Relaxed structures: Pnma NiSi(001) on Pnma PtSi(101)

7 cells of NiSi(001) on 4 of PtSi(101), with [210] along [1-2-1]; the film is strained by +2.3% and −3.2% in the plane and +1.0% along its normal. The learned potential PET-MAD placed the film on the substrate, for up to three pairs of terminations. DFT then relaxed up to 6 Å on each side of the interface, with the rest of the substrate held and the rest of the film rigid, and the same atoms of each slab alone.

The interface (70 Ni, 48 Pt and 118 Si atoms), relaxed in r2SCAN+rVV10:
236
Lattice="7.2123 8.1648 0 -7.2123 8.1648 0 0 0 38.4" pbc="T T F"
Si -2.705 5.942 6.682
Si 0.901 5.942 6.682
Si 4.507 5.942 6.682
Si 0.901 14.107 6.682
Pt -0.908 4.354 6.778
Pt 2.698 4.354 6.778
Pt -6.312 8.368 6.814
Pt -2.706 8.368 6.814
Pt 0.9 8.368 6.814
Pt 4.506 8.368 6.814
Pt -0.908 12.518 6.778
Pt 2.698 12.518 6.778
Si 0.899 2.577 7.343
Si -2.707 10.742 7.343
Si 0.899 10.742 7.343
Si 4.505 10.742 7.343
Si -4.508 8.649 8.248
Si -0.901 8.649 8.248
Si 2.705 8.649 8.248
Si 6.311 8.649 8.248
Si -4.5 5.231 8.922
Si -0.893 5.231 8.922
Si 2.713 5.231 8.922
Si -0.893 13.395 8.922
Pt -0.909 2.79 9.177
Pt -2.696 6.805 9.205
Pt 0.911 6.804 9.205
Pt 4.517 6.804 9.205
Pt -4.515 10.955 9.177
Pt -0.909 10.955 9.177
Pt 2.697 10.955 9.177
Pt 0.911 14.969 9.205
Pt -4.502 8.56 10.7
Pt -0.896 8.56 10.7
Pt 2.71 8.56 10.7
Pt 6.316 8.56 10.7
Pt -2.71 4.449 10.76
Pt 0.896 4.449 10.76
Pt -2.71 12.614 10.76
Pt 0.896 12.614 10.76
Si 0.904 2.035 10.877
Si -2.702 10.2 10.877
Si 0.904 10.2 10.877
Si 4.511 10.2 10.877
Si -2.705 6.823 11.58
Si 0.901 6.823 11.58
Si 4.508 6.823 11.58
Si 0.901 14.988 11.58
Si -0.901 4.743 12.351
Si 2.705 4.743 12.351
Si -0.901 12.908 12.351
Si 2.705 12.908 12.351
Si -0.858 1.396 13.045
Si -4.515 9.535 13.043
Si 2.748 9.533 13.04
Si -0.917 9.556 13.019
Pt 0.916 11.18 13.148
Pt -2.664 3.014 13.195
Pt 0.963 3.022 13.24
Pt -4.53 7.141 13.211
Pt -0.913 7.139 13.172
Pt 2.716 7.132 13.196
Pt 6.305 7.16 13.197
Pt -2.709 11.206 13.193
Pt -0.857 4.765 14.708
Pt 0.881 8.819 14.683
Pt -2.724 8.879 14.716
Pt 2.714 12.887 14.672
Pt -0.898 12.95 14.696
Pt 2.745 4.791 14.801
Si -2.67 6.399 14.918
Pt -6.37 8.83 14.899
Pt 4.561 8.808 14.857
Si 0.895 6.396 15.029
Si 0.861 14.556 15.064
Si 4.592 6.4 15.153
Si 0.841 11.168 15.508
Si -2.627 3.067 15.617
Si -2.69 11.234 15.632
Si 0.892 3.096 15.693
Si 2.712 9.114 16.375
Si -4.514 9.22 16.539
Si -0.895 1.132 16.612
Si -0.951 9.078 16.592
Si -4.452 5.693 16.882
Pt 2.621 11.483 17.047
Si 2.691 5.868 17.139
Pt -2.81 7.485 17.053
Pt 0.942 7.517 17.129
Pt -0.842 11.497 17.117
Pt 2.731 3.357 17.316
Pt -0.907 3.617 17.298
Pt -6.116 7.317 17.357
Pt 4.624 7.253 17.441
Si -0.976 6.099 17.811
Si -0.755 13.915 17.808
Si -2.849 4.156 18.568
Si 3.236 8.985 18.77
Si 0.702 10.704 18.813
Si 1.124 4.343 18.921
Si 6.602 8.396 18.869
Si -2.637 11.357 18.965
Si -4.327 7.119 19.063
Ni 3.449 5.282 19.329
Ni 5.344 10.197 19.412
Ni 0.524 6.507 19.487
Ni -2.167 7.466 19.546
Ni -5.65 8.871 19.497
Ni -0.632 12.4 19.534
Ni 2.787 11.083 19.593
Ni -0.871 4.402 19.973
Ni 0.328 14.737 20
Ni 2.504 2.979 20.064
Ni 4.704 7.76 20.073
Ni 1.392 8.966 20.09
Ni -1.273 9.991 20.142
Ni -3.632 5.356 20.292
Si 0.254 2.29 20.544
Si -3.508 9.174 20.466
Si 2.474 6.913 20.621
Si 1.39 12.69 20.639
Si -1.843 13.833 20.698
Si -0.512 7.965 20.864
Si -2.721 3.351 20.975
Si 3.202 4.52 21.545
Si -6.052 8.061 21.548
Si 0.162 5.689 21.619
Si 5.324 9.258 21.628
Si -2.863 6.944 21.677
Si 2.215 10.371 21.71
Si -0.87 11.578 21.662
Ni 1.065 3.668 22.234
Ni -5.178 6.044 22.244
Ni 6.18 7.194 22.216
Ni 3.15 8.33 22.244
Ni -3.081 10.646 22.217
Ni -2.01 4.919 22.324
Ni 0.048 9.553 22.325
Ni 0.048 1.355 22.869
Ni 2.118 5.994 22.893
Ni -4.137 8.354 22.874
Ni 1.052 11.877 22.93
Ni -2.103 13.024 22.901
Ni -0.935 7.201 22.996
Ni 4.171 10.687 23.018
Si -0.827 3.398 23.549
Si -3.982 4.585 23.531
Si 1.245 8.054 23.543
Si -1.922 9.229 23.524
Si -4.967 10.398 23.53
Si 0.129 13.908 23.521
Si 4.292 6.9 23.552
Si 1.414 4.496 24.445
Si -1.677 5.662 24.445
Si -4.768 6.829 24.445
Si 6.566 7.995 24.445
Si 3.475 9.162 24.445
Si 0.384 10.328 24.445
Si -2.707 11.494 24.445
Ni -1.537 1.877 25.059
Ni 3.615 5.376 25.059
Ni 0.524 6.543 25.059
Ni -2.567 7.709 25.059
Ni -5.658 8.875 25.059
Ni 2.584 11.208 25.059
Ni -0.506 12.374 25.059
Ni 2.586 3.043 25.741
Ni -0.505 4.21 25.741
Ni -3.596 5.376 25.741
Ni 4.647 7.709 25.741
Ni 1.556 8.875 25.741
Ni -1.535 10.042 25.741
Ni 0.526 14.707 25.741
Si 0.384 2.163 26.354
Si -2.707 3.329 26.354
Si 2.445 6.828 26.354
Si -0.646 7.995 26.354
Si -3.737 9.161 26.354
Si 1.414 12.66 26.354
Si -1.677 13.827 26.354
Si 3.255 4.576 27.246
Si 0.164 5.742 27.246
Si -2.927 6.909 27.246
Si -6.018 8.075 27.246
Si 5.316 9.241 27.246
Si 2.225 10.408 27.246
Si -0.866 11.574 27.246
Ni 1.053 3.701 27.866
Ni -2.038 4.867 27.866
Ni -5.129 6.034 27.866
Ni 6.204 7.2 27.866
Ni 3.113 8.366 27.866
Ni 0.022 9.533 27.866
Ni -3.069 10.699 27.866
Ni 0.016 1.352 28.523
Ni 2.077 6.017 28.523
Ni -1.014 7.184 28.523
Ni -4.105 8.35 28.523
Ni 4.137 10.683 28.523
Ni 1.046 11.849 28.523
Ni -2.045 13.015 28.523
Si -0.88 3.391 29.111
Si -3.972 4.557 29.111
Si 4.271 6.89 29.111
Si 1.18 8.056 29.111
Si -1.911 9.223 29.111
Si -5.002 10.389 29.111
Si 0.15 13.888 29.111
Si 1.415 4.49 30.094
Si -1.676 5.657 30.094
Si -4.767 6.823 30.094
Si 6.566 7.99 30.094
Si 3.475 9.156 30.094
Si 0.385 10.322 30.094
Si -2.706 11.489 30.094
Ni -1.549 1.841 30.598
Ni 3.603 5.34 30.598
Ni 0.512 6.507 30.598
Ni -2.579 7.673 30.598
Ni -5.67 8.839 30.598
Ni 2.572 11.172 30.598
Ni -0.519 12.338 30.598
Ni 2.548 2.97 31.27
Ni -0.543 4.136 31.27
Ni -3.634 5.302 31.27
Ni 4.609 7.635 31.27
Ni 1.518 8.802 31.27
Ni -1.573 9.968 31.27
Ni 0.487 14.633 31.27
Si 0.406 2.174 31.737
Si -2.685 3.341 31.737
Si 2.467 6.84 31.737
Si -0.624 8.006 31.737
Si -3.715 9.173 31.737
Si 1.436 12.672 31.737
Si -1.655 13.838 31.737

The strained slab of Pnma NiSi(001) alone (70 Ni and 70 Si atoms), relaxed in r2SCAN+rVV10:
140
Lattice="7.2123 8.1648 0 -7.2123 8.1648 0 0 0 25.92" pbc="T T F"
Si 6.892 8.344 6.51
Si -2.438 11.806 6.48
Si -1.403 6.055 6.556
Si 0.241 10.064 6.69
Si -4.818 6.564 6.791
Si 1.347 4.24 6.974
Si 3.51 9.059 7.044
Ni 3.428 5.276 7.118
Ni -2.801 7.667 7.14
Ni 0.733 6.376 7.239
Ni -5.412 8.682 7.163
Ni 5.582 10.003 7.155
Ni 2.339 11.018 7.181
Ni -0.305 12.176 7.181
Ni -0.763 4.222 7.737
Ni -3.282 5.26 7.691
Ni 5.018 7.576 7.661
Ni -4.298 11.059 7.682
Ni 0.33 14.726 7.746
Ni -1.766 10.071 7.763
Ni 1.501 8.757 7.921
Si 0.489 2.174 8.094
Si -0.684 8.005 8.168
Si 1.586 12.79 8.24
Si 2.674 6.891 8.322
Si -1.684 13.668 8.276
Si 4.355 11.385 8.388
Si -3.711 9.088 8.521
Si 3.283 4.499 9.276
Si 0.123 5.661 9.298
Si -2.885 6.821 9.293
Si -6.035 8.019 9.273
Si 5.389 9.187 9.258
Si -0.864 11.496 9.281
Si 2.179 10.348 9.362
Ni 1.076 3.633 9.823
Ni -2.026 4.795 9.924
Ni -5.109 5.997 9.908
Ni 6.213 7.144 9.912
Ni 3.212 8.339 9.901
Ni -0.016 9.471 9.886
Ni -3.042 10.665 9.955
Ni 2.106 5.984 10.536
Ni 0.057 1.328 10.553
Ni -0.971 7.152 10.568
Ni -4.074 8.306 10.605
Ni 4.184 10.646 10.575
Ni 1.045 11.842 10.582
Ni -1.987 12.987 10.557
Si -0.816 3.365 11.178
Si -3.948 4.525 11.181
Si 4.314 6.857 11.191
Si 1.226 8.035 11.151
Si -1.873 9.192 11.201
Si -4.987 10.368 11.176
Si 0.188 13.881 11.191
Si 1.43 4.464 12.088
Si -1.661 5.63 12.088
Si -4.752 6.796 12.088
Si 6.581 7.963 12.088
Si 3.49 9.129 12.088
Si 0.399 10.296 12.088
Si -2.692 11.462 12.088
Ni -1.522 1.845 12.702
Ni 3.63 5.344 12.702
Ni 0.539 6.51 12.702
Ni -2.552 7.676 12.702
Ni -5.643 8.843 12.702
Ni 2.6 11.176 12.702
Ni -0.491 12.342 12.702
Ni 2.601 3.011 13.384
Ni -0.49 4.177 13.384
Ni -3.58 5.344 13.384
Ni 4.662 7.676 13.384
Ni 1.571 8.843 13.384
Ni -1.52 10.009 13.384
Ni 0.541 14.675 13.384
Si 0.399 2.13 13.997
Si -2.692 3.297 13.997
Si 2.46 6.796 13.997
Si -0.631 7.962 13.997
Si -3.722 9.129 13.997
Si 1.429 12.628 13.997
Si -1.661 13.794 13.997
Si 3.27 4.543 14.889
Si 0.179 5.71 14.889
Si -2.912 6.876 14.889
Si -6.003 8.043 14.889
Si 5.331 9.209 14.889
Si 2.24 10.375 14.889
Si -0.851 11.542 14.889
Ni 1.068 3.668 15.51
Ni -2.023 4.835 15.51
Ni -5.114 6.001 15.51
Ni 6.22 7.168 15.51
Ni 3.129 8.334 15.51
Ni 0.038 9.5 15.51
Ni -3.053 10.667 15.51
Ni 0.031 1.319 16.166
Ni 2.092 5.985 16.166
Ni -0.999 7.151 16.166
Ni -4.09 8.318 16.166
Ni 4.153 10.65 16.166
Ni 1.062 11.817 16.166
Ni -2.029 12.983 16.166
Si -0.865 3.358 16.755
Si -3.956 4.525 16.755
Si 4.286 6.857 16.755
Si 1.195 8.024 16.755
Si -1.896 9.19 16.755
Si -4.986 10.357 16.755
Si 0.165 13.856 16.755
Si 1.43 4.458 17.737
Si -1.661 5.624 17.737
Si -4.752 6.791 17.737
Si 6.582 7.957 17.737
Si 3.491 9.124 17.737
Si 0.4 10.29 17.737
Si -2.691 11.456 17.737
Ni -1.534 1.809 18.241
Ni 3.618 5.308 18.241
Ni 0.527 6.474 18.241
Ni -2.564 7.641 18.241
Ni -5.655 8.807 18.241
Ni 2.588 11.14 18.241
Ni -0.503 12.306 18.241
Ni 2.563 2.937 18.913
Ni -0.528 4.104 18.913
Ni -3.619 5.27 18.913
Ni 4.624 7.603 18.913
Ni 1.533 8.769 18.913
Ni -1.558 9.935 18.913
Ni 0.503 14.601 18.913
Si 0.421 2.142 19.38
Si -2.67 3.308 19.38
Si 2.482 6.808 19.38
Si -0.609 7.974 19.38
Si -3.7 9.14 19.38
Si 1.452 12.64 19.38
Si -1.639 13.806 19.38
